Relaxed point defects in Cd2GeSiP4 (I-4)

Each is one defect in a periodic cell, named by the atoms that it adds and removes. Nearby atoms may have rearranged, and its site needn't be the most stable one. Unless it was free, the lattice is the bulk crystal's, which may come from another functional.

Ni in place of one Si atom (Cd12Ge6NiP24Si5, charge -2, atomic moments summing to 1.5 μB), loosely relaxed in r2SCAN:
48
Lattice="2.8642 -8.5925 -5.3245 2.8642 8.5925 -5.3245 8.5925 -2.8642 5.3245" pbc="T T T"
Cd 5.733 -0.011 -10.619
Cd 5.823 -2.93 -8.04
Si 8.596 -0.034 -7.983
Cd 5.704 2.877 -7.934
P 4.278 -4.518 -6.694
P 7.226 -1.248 -6.686
P 4.261 1.18 -6.656
Ge 5.71 -5.814 -5.347
Cd 2.88 -2.864 -5.328
Cd 8.654 -2.916 -5.339
Ge 5.794 0.004 -5.31
Cd 8.53 2.81 -5.29
Cd 2.903 2.914 -5.309
Ge 5.663 5.697 -5.304
P 6.901 -4.277 -3.998
P 4.533 -1.465 -3.968
P 4.497 -7.205 -3.898
P 12.698 -4.278 -3.899
P 10.277 -1.464 -3.944
P 6.846 1.508 -3.926
P 4.605 4.177 -3.943
Cd 8.59 -5.727 -2.707
Si 5.717 -2.882 -2.684
Si 11.48 -2.868 -2.651
Cd 8.534 0.036 -2.74
Si 11.424 2.858 -2.664
Cd 2.83 -0.007 -2.642
Ni 5.751 2.871 -2.533
P 10.102 -9.779 -1.361
P 7.13 -7.387 -1.378
P 10.056 -4.072 -1.377
P 1.363 -1.664 -1.382
P 7.107 -1.651 -1.39
P 4.261 1.649 -1.424
P 10.036 1.643 -1.383
P 7.208 4.092 -1.39
P 4.331 -4.049 -1.349
Ge 8.597 -8.594 -0.016
Ge 8.574 -2.854 -0.028
Cd 5.681 0.051 -0.048
Ge 8.621 2.933 -0.022
P 7.38 -4.335 1.341
P 4.062 -1.4 1.346
P 9.783 -1.383 1.338
P 7.415 1.409 1.324
P 9.784 -7.115 1.362
Si 8.606 0.025 2.646
Cd 5.752 -2.835 2.694

Ni in place of one Si atom (Cd12Ge6NiP24Si5, atomic moments summing to 1.4 μB), loosely relaxed in r2SCAN:
48
Lattice="2.8642 -8.5925 -5.3245 2.8642 8.5925 -5.3245 8.5925 -2.8642 5.3245" pbc="T T T"
Cd 5.729 -0.016 -10.629
Cd 5.782 -2.936 -7.997
Si 8.587 -0.021 -7.991
Cd 5.712 2.878 -7.968
P 4.279 -4.545 -6.677
P 7.208 -1.223 -6.686
P 4.244 1.199 -6.695
Ge 5.727 -5.769 -5.294
Cd 8.626 -2.893 -5.328
Cd 2.887 -2.848 -5.327
Ge 5.736 0.019 -5.334
Ge 5.723 5.691 -5.334
P 6.936 -4.264 -3.965
P 10.257 -1.469 -3.964
P 4.532 -1.446 -3.956
P 6.864 1.565 -3.991
P 4.596 4.151 -3.996
P 4.498 -7.209 -3.925
P 12.682 -4.28 -3.928
Cd 8.595 -5.733 -2.673
Si 5.745 -2.853 -2.684
Si 11.459 -2.875 -2.659
Cd 8.553 0.044 -2.709
Cd 2.889 0.012 -2.614
Ni 5.715 2.852 -2.639
Cd 8.576 5.714 -2.619
P 10.073 -9.804 -1.355
P 7.134 -7.411 -1.374
P 4.354 -4.056 -1.389
P 10.056 -4.068 -1.368
P 1.388 -1.671 -1.366
P 7.126 -1.636 -1.378
P 4.347 1.714 -1.363
P 10.032 1.686 -1.392
P 7.102 4.005 -1.393
Ge 8.604 -8.594 -0.002
Cd 5.739 -5.74 -0.029
Ge 8.6 -2.845 -0.002
Cd 5.698 -0.005 0.002
Cd 11.425 0.011 -0.026
Ge 8.587 2.892 0.013
P 9.802 -7.111 1.356
P 7.373 -4.316 1.352
P 4.059 -1.42 1.367
P 9.811 -1.391 1.384
P 7.39 1.387 1.353
Si 8.586 -5.719 2.64
Si 8.594 -0.001 2.668

Ni in place of one Si atom (Cd12Ge6NiP24Si5, charge +2), relaxed in r2SCAN:
48
Lattice="2.8642 -8.5925 -5.3245 2.8642 8.5925 -5.3245 8.5925 -2.8642 5.3245" pbc="T T T"
Cd 5.718 -2.889 -8.012
P 4.274 -4.524 -6.689
P 7.197 -1.22 -6.719
P 4.25 1.204 -6.706
Ge 5.74 -5.713 -5.311
Cd 2.879 -2.843 -5.313
Cd 8.592 -2.849 -5.313
Ge 5.719 0.013 -5.338
P 4.525 -7.206 -3.982
P 6.953 -4.258 -3.956
P 12.642 -4.264 -3.98
P 10.257 -1.472 -3.975
P 6.875 1.528 -3.956
P 4.579 4.183 -3.978
P 4.554 -1.456 -3.941
Si 5.721 -8.587 -2.672
Cd 2.863 -5.73 -2.678
Si 5.759 -2.861 -2.652
Si 11.445 -2.878 -2.654
Cd 8.588 0.009 -2.696
Ni 5.711 2.857 -2.69
Cd 8.588 -5.732 -2.646
Cd 2.906 -0.008 -2.637
Cd 8.563 5.72 -2.639
P 10.061 -9.806 -1.355
P 7.126 -7.403 -1.358
P 4.35 -4.089 -1.379
P 10.056 -4.072 -1.352
P 1.393 -1.665 -1.36
P 7.145 -1.642 -1.361
P 4.435 1.742 -1.369
P 10.035 1.682 -1.393
P 7.025 3.982 -1.396
Ge 8.604 -8.592 0.002
Cd 5.76 -5.733 -0.015
Ge 2.874 -2.888 -0.016
Ge 8.611 -2.854 0.025
Cd 5.729 -0.044 0.024
Cd 11.411 -0.007 -0.037
Ge 8.567 2.849 0.009
Cd 11.45 5.714 0.003
P 9.809 -7.12 1.356
P 7.372 -4.323 1.381
P 4.055 -1.413 1.369
P 9.827 -1.385 1.404
P 7.365 1.384 1.371
Si 8.602 -5.729 2.644
Si 8.59 -0.009 2.676

Ni in place of one Si atom (Cd12Ge6NiP24Si5, charge -4), relaxed in r2SCAN:
48
Lattice="2.8642 -8.5925 -5.3245 2.8642 8.5925 -5.3245 8.5925 -2.8642 5.3245" pbc="T T T"
Cd 5.72 -0.004 -10.6
Cd 5.83 -2.933 -8.081
Si 8.583 -0.065 -7.968
Cd 5.69 2.885 -7.881
P 4.282 -4.53 -6.671
P 7.233 -1.282 -6.672
P 4.265 1.163 -6.61
Ge 5.737 -5.848 -5.326
Cd 8.683 -2.933 -5.313
Cd 2.902 -2.836 -5.321
Ge 5.857 0.019 -5.269
Cd 8.513 2.797 -5.304
Ge 5.579 5.713 -5.293
P 6.878 -4.253 -3.962
P 4.58 4.164 -3.959
P 4.476 -7.213 -3.85
P 12.681 -4.269 -3.88
P 4.521 -1.421 -3.936
P 10.278 -1.444 -3.911
P 6.845 1.557 -3.905
Cd 8.5 0.056 -2.773
Cd 8.586 -5.712 -2.704
Si 5.702 -2.852 -2.659
Si 11.493 -2.847 -2.642
Cd 2.907 0.116 -2.575
Ni 5.712 2.888 -2.643
Cd 8.536 5.67 -2.545
P 10.083 -9.784 -1.361
P 7.133 -7.41 -1.374
P 10.052 -4.037 -1.364
P 1.355 -1.6 -1.427
P 7.104 -1.628 -1.362
P 10.004 1.696 -1.41
P 4.389 1.751 -1.382
P 7.054 3.999 -1.394
P 4.31 -4.008 -1.327
Ge 8.606 -8.588 0.008
Ge 8.569 -2.825 0.007
Cd 5.632 0.056 -0.003
Cd 11.471 0.108 -0.029
Ge 8.565 2.98 -0.034
P 7.339 -4.319 1.333
P 7.409 1.41 1.345
P 9.8 -7.09 1.376
P 4.043 -1.433 1.373
P 9.805 -1.351 1.353
Si 8.543 -5.693 2.648
Si 8.601 0.036 2.663

Ni in place of one Si atom (Cd12Ge6NiP24Si5, charge -3, atomic moments summing to 0.8 μB), loosely relaxed in r2SCAN:
48
Lattice="2.8642 -8.5925 -5.3245 2.8642 8.5925 -5.3245 8.5925 -2.8642 5.3245" pbc="T T T"
Cd 5.727 -0.017 -10.614
Cd 5.849 -2.98 -8.049
Si 8.59 -0.061 -7.982
Cd 5.7 2.879 -7.916
P 4.288 -4.552 -6.668
P 7.227 -1.268 -6.676
P 4.26 1.17 -6.652
Ge 5.75 -5.845 -5.322
Cd 2.901 -2.851 -5.331
Cd 8.684 -2.94 -5.34
Ge 5.824 0.02 -5.302
Cd 8.536 2.806 -5.328
Ge 5.63 5.699 -5.319
P 6.902 -4.263 -3.979
P 4.532 -1.435 -3.961
P 4.61 4.136 -3.997
P 4.489 -7.218 -3.881
P 12.711 -4.298 -3.882
P 10.271 -1.46 -3.929
P 6.843 1.566 -3.944
Cd 8.507 0.067 -2.755
Cd 8.594 -5.726 -2.708
Si 5.718 -2.858 -2.684
Si 11.494 -2.869 -2.66
Cd 2.884 0.064 -2.604
Ni 5.722 2.882 -2.617
Cd 8.579 5.688 -2.581
P 10.091 -9.791 -1.363
P 7.137 -7.414 -1.385
P 10.062 -4.057 -1.38
P 4.329 -4.025 -1.36
P 1.366 -1.633 -1.415
P 7.112 -1.639 -1.38
P 4.347 1.697 -1.391
P 10.015 1.686 -1.401
P 7.132 4.014 -1.402
Ge 8.605 -8.599 -0.003
Ge 8.581 -2.842 -0.017
Cd 5.647 0.035 -0.015
Cd 11.466 0.072 -0.03
Ge 8.583 2.95 -0.01
P 7.357 -4.327 1.319
P 9.805 -1.374 1.341
P 7.411 1.392 1.341
P 9.797 -7.104 1.364
P 4.053 -1.44 1.366
Si 8.553 -5.709 2.641
Si 8.61 0.017 2.655

Ni in place of one Si atom (Cd12Ge6NiP24Si5, charge -1, atomic moments summing to 2.1 μB), loosely relaxed in r2SCAN:
48
Lattice="2.8642 -8.5925 -5.3245 2.8642 8.5925 -5.3245 8.5925 -2.8642 5.3245" pbc="T T T"
Cd 5.73 -0.01 -10.635
Cd 5.762 -2.912 -8.022
Si 8.592 -0.025 -7.994
Cd 5.713 2.871 -7.952
P 4.271 -4.544 -6.678
P 7.216 -1.24 -6.702
P 4.261 1.175 -6.673
Ge 5.738 -5.777 -5.319
Cd 2.886 -2.856 -5.325
Cd 8.63 -2.901 -5.325
Ge 5.779 -0.003 -5.321
Cd 8.566 2.829 -5.323
Cd 2.872 2.897 -5.338
Ge 5.683 5.719 -5.331
P 6.92 -4.263 -3.96
P 4.537 -1.457 -3.957
P 10.263 -1.471 -3.956
P 4.565 4.227 -3.972
P 4.504 -7.203 -3.926
P 12.675 -4.274 -3.94
P 6.893 1.483 -3.95
Cd 8.592 -5.728 -2.679
Si 5.73 -2.864 -2.666
Si 11.468 -2.872 -2.66
Cd 8.571 0.02 -2.712
Ni 5.715 2.858 -2.674
Cd 2.904 0.038 -2.631
Cd 8.558 5.703 -2.619
P 10.068 -9.798 -1.365
P 7.129 -7.406 -1.372
P 4.333 -4.051 -1.36
P 10.058 -4.064 -1.366
P 1.389 -1.644 -1.397
P 7.127 -1.649 -1.369
P 4.366 1.705 -1.365
P 10.047 1.68 -1.385
P 7.088 4.009 -1.386
Ge 8.601 -8.594 -0.001
Ge 8.593 -2.85 0.002
Cd 5.702 0.009 -0.003
Ge 8.58 2.897 -0.011
P 7.367 -4.326 1.348
P 9.803 -7.113 1.362
P 4.06 -1.411 1.356
P 9.811 -1.382 1.367
P 7.394 1.393 1.355
Si 8.579 -5.717 2.641
Si 8.597 0.002 2.658

Ni in place of one Si atom (Cd12Ge6NiP24Si5, charge +1, atomic moments summing to 0.7 μB), relaxed in r2SCAN:
48
Lattice="2.8642 -8.5925 -5.3245 2.8642 8.5925 -5.3245 8.5925 -2.8642 5.3245" pbc="T T T"
Cd 5.727 -0.002 -10.641
Cd 5.756 -2.911 -8.011
P 4.277 -4.525 -6.692
P 7.21 -1.221 -6.711
P 4.253 1.202 -6.703
Ge 5.75 -5.734 -5.339
Cd 2.878 -2.856 -5.32
Cd 8.614 -2.856 -5.322
Ge 5.719 0.001 -5.338
Cd 8.597 2.856 -5.326
Ge 5.729 5.687 -5.316
P 4.53 -7.196 -3.974
P 6.95 -4.264 -3.973
P 4.535 -1.467 -3.953
P 10.261 -1.469 -3.963
P 6.842 1.524 -3.956
P 4.581 4.137 -3.972
P 12.675 -4.262 -3.946
Si 5.724 -8.584 -2.67
Cd 2.864 -5.727 -2.67
Cd 8.588 -5.729 -2.655
Si 5.747 -2.867 -2.674
Cd 8.567 0.02 -2.7
Si 11.452 -2.876 -2.65
Cd 2.874 -0.018 -2.629
Ni 5.744 2.859 -2.639
Cd 8.577 5.751 -2.625
P 10.072 -9.785 -1.357
P 7.123 -7.396 -1.352
P 4.347 -4.081 -1.375
P 10.054 -4.072 -1.353
P 7.128 -1.646 -1.374
P 4.377 1.693 -1.418
P 10.029 1.674 -1.387
P 7.087 4.018 -1.396
P 1.384 -1.681 -1.346
Ge 8.602 -8.588 0.004
Ge 8.595 -2.854 0.012
Cd 5.729 -0.013 0.002
Cd 11.419 -0.01 -0.027
Ge 8.593 2.89 0.01
P 9.801 -7.117 1.363
P 7.365 -4.323 1.384
P 4.058 -1.4 1.359
P 9.807 -1.397 1.392
P 7.378 1.403 1.356
Si 8.589 -5.733 2.655
Si 8.594 0.007 2.662

Na in place of one Cd atom (Cd11Ge6NaP24Si6, charge +1), loosely relaxed in r2SCAN:
48
Lattice="2.8642 -8.5925 -5.3245 2.8642 8.5925 -5.3245 8.5925 -2.8642 5.3245" pbc="T T T"
Cd 5.752 0.038 -10.524
Si 8.528 -0.036 -8.07
Cd 5.739 -2.911 -7.961
P 4.334 1.221 -6.771
P 4.266 -4.586 -6.657
P 7.216 -1.241 -6.699
Cd 8.389 2.828 -5.479
Cd 2.983 -2.785 -5.405
Ge 5.74 -0.003 -5.373
Ge 11.308 0.049 -5.397
Ge 5.754 -5.79 -5.301
Cd 8.625 -2.887 -5.327
Cd 2.945 2.711 -5.26
Ge 5.771 5.672 -5.312
P 6.945 -4.258 -3.983
P 4.565 -1.453 -3.953
P 4.513 -7.139 -3.892
P 12.682 -4.284 -3.936
P 10.273 -1.453 -3.947
P 6.949 1.422 -3.948
P 4.546 4.225 -3.94
Na 2.52 -5.465 -3.123
Cd 8.559 -5.742 -2.692
Si 5.737 -2.89 -2.661
Si 11.515 -2.851 -2.665
Si 5.746 2.82 -2.673
Cd 2.897 -0.027 -2.645
Cd 8.593 -0.027 -2.644
Cd 8.372 5.899 -2.396
Si 11.438 2.856 -2.313
P 7.021 -7.398 -1.465
P 4.241 -4.073 -1.498
P 10.096 -4.081 -1.458
P 4.364 1.64 -1.359
P 10.077 -9.76 -1.284
P 7.144 -1.724 -1.341
P 7.171 3.98 -1.35
P 1.429 -1.617 -1.24
P 10.057 1.549 -1.214
Ge 8.672 -2.919 -0.055
Cd 5.764 -0.029 -0.015
Ge 8.606 2.819 0.082
P 9.267 -6.505 1.003
P 7.751 -4.885 1.066
P 4.074 -1.393 1.333
P 9.773 -1.476 1.415
P 7.371 1.362 1.401
Si 8.588 -0.025 2.667

Na in place of one Cd atom (Cd11Ge6NaP24Si6, atomic moments summing to 0.5 μB), relaxed in r2SCAN:
48
Lattice="2.8642 -8.5925 -5.3245 2.8642 8.5925 -5.3245 8.5925 -2.8642 5.3245" pbc="T T T"
Cd 5.731 0.008 -10.573
Cd 5.721 -2.901 -8.004
P 4.269 -4.57 -6.684
P 7.19 -1.227 -6.731
P 4.223 1.153 -6.722
Ge 5.715 -0.009 -5.377
Ge 5.752 -5.776 -5.329
Cd 2.918 -2.868 -5.333
Cd 8.587 -2.867 -5.346
Ge 11.402 -0.011 -5.326
Cd 2.889 2.815 -5.34
P 4.584 -7.22 -3.954
P 6.939 -4.264 -3.976
P 4.545 -1.461 -3.97
P 6.931 1.454 -3.998
P 4.534 4.245 -3.989
P 12.632 -4.287 -3.949
P 10.237 -1.498 -3.945
Na 2.778 -5.683 -2.794
Si 5.734 -8.634 -2.708
Cd 8.539 -5.769 -2.672
Si 5.749 -2.858 -2.667
Cd 2.872 -0.006 -2.67
Cd 8.604 0.019 -2.689
Si 5.737 2.847 -2.699
Si 11.426 -2.917 -2.634
Si 11.407 2.907 -2.591
Cd 8.582 5.72 -2.622
P 7.07 -7.412 -1.373
P 10.012 -4.126 -1.368
P 4.332 -4.021 -1.416
P 7.158 -1.654 -1.387
P 4.358 1.655 -1.392
P 7.121 4.034 -1.366
P 10.068 -9.796 -1.329
P 1.396 -1.639 -1.335
P 10.05 1.644 -1.335
Cd 5.672 -5.713 -0.055
Ge 2.895 -2.868 -0.011
Ge 8.588 -2.875 0.002
Cd 5.727 -0.025 -0.016
Ge 8.571 2.835 0.017
P 9.632 -6.949 1.246
P 7.353 -4.342 1.352
P 4.102 -1.431 1.373
P 9.794 -1.408 1.368
P 7.365 1.367 1.376
Si 8.584 -0.021 2.659

Na in place of one Cd atom (Cd23Ge12NaP48Si12, charge -1), relaxed in r2SCAN:
96
Lattice="8.5925 8.5925 5.3245 8.5925 -8.5925 -5.3245 -5.7283 5.7283 -10.6489" pbc="T T T"
Cd 2.867 -2.83 -15.917
P 4.601 -1.501 -14.602
Na 2.865 0.005 -13.308
P 4.352 -4.068 -12.022
P -1.403 1.677 -12.02
P 4.373 1.741 -12.016
Cd 0.021 -0.008 -10.7
Cd 5.693 0.009 -10.694
Ge -2.862 2.87 -10.654
Ge 2.878 2.888 -10.681
Cd 5.728 -5.72 -10.649
Ge 8.593 2.875 -10.648
Cd 5.736 5.723 -10.635
P 7.391 -4.325 -9.273
P 4.055 -1.411 -9.303
P 1.681 1.392 -9.321
P 7.382 1.382 -9.308
P -1.619 4.282 -9.273
P 9.778 4.333 -9.273
P 4.04 4.353 -9.284
P 1.653 7.136 -9.283
P 7.388 7.118 -9.272
Cd 5.715 -2.858 -7.982
Si 2.864 -0.005 -8.012
Si 8.58 0.008 -7.982
Cd 0.04 2.83 -7.993
Cd 5.692 2.843 -8.026
Cd 11.459 2.878 -7.986
Si -2.821 5.702 -8.013
Si 2.859 5.747 -7.981
Si 8.562 5.7 -7.953
Cd -0.012 8.6 -7.979
Cd 5.732 8.598 -7.987
P 7.202 -6.9 -6.653
P 1.467 -1.197 -6.704
P 7.199 -1.205 -6.677
P 4.245 1.2 -6.707
P 9.99 1.207 -6.698
P 1.474 4.53 -6.684
P 7.135 4.485 -6.709
P -1.463 6.922 -6.688
P 4.25 6.946 -6.684
P 9.952 6.865 -6.692
P 1.472 10.26 -6.684
Ge 5.709 -5.694 -5.302
Cd 2.864 -2.857 -5.332
Cd 8.576 -2.887 -5.276
Ge 0.001 0.002 -5.33
Ge 5.713 0.007 -5.332
Ge 11.459 0.006 -5.328
Cd 2.866 2.864 -5.322
Cd 8.586 2.873 -5.341
Ge 0 5.731 -5.32
Ge 5.718 5.727 -5.332
Ge 11.433 5.712 -5.349
Cd 2.856 8.598 -5.311
P 6.857 -4.217 -3.951
P 10.269 -1.46 -3.964
P 4.468 -1.406 -3.951
P 1.181 1.488 -3.957
P 6.926 1.474 -3.973
P 12.659 1.47 -3.958
P 10.257 4.24 -3.965
P 4.527 4.265 -3.952
P 6.929 7.207 -3.98
P 4.529 9.996 -3.96
P 1.196 7.197 -3.944
Si 5.681 -2.827 -2.695
Cd 8.59 -0.004 -2.672
Cd 14.363 0.044 -2.655
Si 5.739 2.869 -2.665
Si 11.443 2.853 -2.66
Cd 8.597 5.734 -2.69
Si 5.732 8.595 -2.67
Si 11.489 -2.814 -2.63
Cd 2.832 0.046 -2.631
Si -0.002 2.883 -2.638
Cd 2.86 5.727 -2.641
P 7.104 -1.65 -1.388
P 12.908 -1.607 -1.375
P 10.058 1.648 -1.357
P 4.351 1.682 -1.361
P 7.134 4.078 -1.376
P 12.831 4.06 -1.377
P 4.342 7.398 -1.364
P 7.124 9.796 -1.367
P 1.403 4.069 -1.34
Cd 5.723 -0.004 -0.003
Ge 2.878 2.851 0.024
Ge 8.591 2.866 -0.004
Cd 5.727 5.727 0.006
P 9.788 4.339 1.364
P 4.066 4.354 1.38
P 7.396 7.128 1.363
Si 8.597 5.737 2.671
P 9.97 6.949 3.978
